Relaxed surfaces of ZrCuSn (Pnma)

Miller indices refer to the conventional cell with roughly a = 6.7 Å, b = 4.3 Å, c = 7.7 Å. A slab's termination, or an adsorbate's site, needn't be the most stable one. Unless it was free, the lattice is the bulk crystal's, which may come from another functional.

A (101) slab with H added as an adsorbate (16 Cu, 1 H, 16 Sn and 16 Zr atoms), relaxed in RPBE with the first 28 atoms held:
49
Lattice="8.8556 0 0 0 10.3197 0 0 0 24.074" pbc="T T F"
Sn 1.107 5.304 6.309
Sn 5.535 5.304 6.309
Cu 3.321 0.667 6.937
Cu 7.749 0.667 6.937
Sn 1.107 9.482 7.029
Sn 5.535 9.482 7.029
Zr 1.107 2.343 7.08
Zr 5.535 2.343 7.08
Zr 3.321 7.354 7.107
Zr 7.749 7.354 7.107
Cu 3.321 4.569 7.581
Cu 7.749 4.569 7.581
Sn 3.321 2.435 9.148
Sn 7.749 2.435 9.148
Cu 1.107 7.845 9.235
Cu 5.535 7.845 9.235
Zr 1.107 4.56 9.429
Zr 5.535 4.56 9.429
Zr 3.321 9.669 9.422
Zr 7.749 9.669 9.422
Sn 3.321 6.617 10.031
Sn 7.749 6.617 10.031
Cu 1.107 1.589 10.197
Cu 5.535 1.589 10.197
Cu 3.321 4.354 11.377
Cu 7.749 4.354 11.377
Sn 1.107 9.646 11.543
Sn 5.535 9.646 11.543
Zr 3.374 1.341 12.189
Zr 7.696 1.34 12.188
Zr 1.106 6.542 12.199
Zr 5.535 6.552 12.181
Sn 1.106 3.445 12.292
Cu 3.32 8.43 12.345
Cu 7.749 8.432 12.346
Sn 5.535 3.468 12.423
Cu 1.106 1.458 14.056
Zr 3.089 3.769 14.442
Zr 5.531 9.172 14.435
Zr 7.994 3.773 14.455
Zr 1.108 8.951 14.465
Sn 3.465 6.865 14.574
Sn 7.604 6.871 14.571
Cu 5.536 5.036 14.691
Cu 5.535 2.252 14.79
Cu 1.11 5.793 14.928
Sn 3.348 0.733 15.218
Sn 7.718 0.73 15.214
H 1.115 4.191 15.447

A (101) slab (16 Cu, 16 Sn and 16 Zr atoms), relaxed in RPBE with the first 28 atoms held:
48
Lattice="8.8556 0 0 0 10.3197 0 0 0 24.074" pbc="T T F"
Sn 1.107 5.304 6.309
Sn 5.535 5.304 6.309
Cu 3.321 0.667 6.937
Cu 7.749 0.667 6.937
Sn 1.107 9.482 7.029
Sn 5.535 9.482 7.029
Zr 1.107 2.343 7.08
Zr 5.535 2.343 7.08
Zr 3.321 7.354 7.107
Zr 7.749 7.354 7.107
Cu 3.321 4.569 7.581
Cu 7.749 4.569 7.581
Sn 3.321 2.435 9.148
Sn 7.749 2.435 9.148
Cu 1.107 7.845 9.235
Cu 5.535 7.845 9.235
Zr 1.107 4.56 9.429
Zr 5.535 4.56 9.429
Zr 3.321 9.669 9.422
Zr 7.749 9.669 9.422
Sn 3.321 6.617 10.031
Sn 7.749 6.617 10.031
Cu 1.107 1.589 10.197
Cu 5.535 1.589 10.197
Cu 3.321 4.354 11.377
Cu 7.749 4.354 11.377
Sn 1.107 9.646 11.543
Sn 5.535 9.646 11.543
Zr 3.359 1.341 12.189
Zr 7.711 1.341 12.188
Zr 5.535 6.539 12.195
Zr 1.107 6.557 12.186
Sn 1.107 3.459 12.319
Cu 3.324 8.431 12.344
Cu 7.745 8.433 12.345
Sn 5.534 3.453 12.415
Cu 1.107 1.489 14.086
Zr 3.183 3.738 14.421
Zr 7.887 3.738 14.418
Zr 5.533 9.13 14.435
Zr 1.108 8.976 14.468
Sn 3.407 6.856 14.566
Sn 7.662 6.857 14.566
Cu 5.535 5.084 14.703
Cu 5.535 2.211 14.818
Cu 1.106 5.534 14.777
Sn 3.347 0.701 15.213
Sn 7.722 0.7 15.211
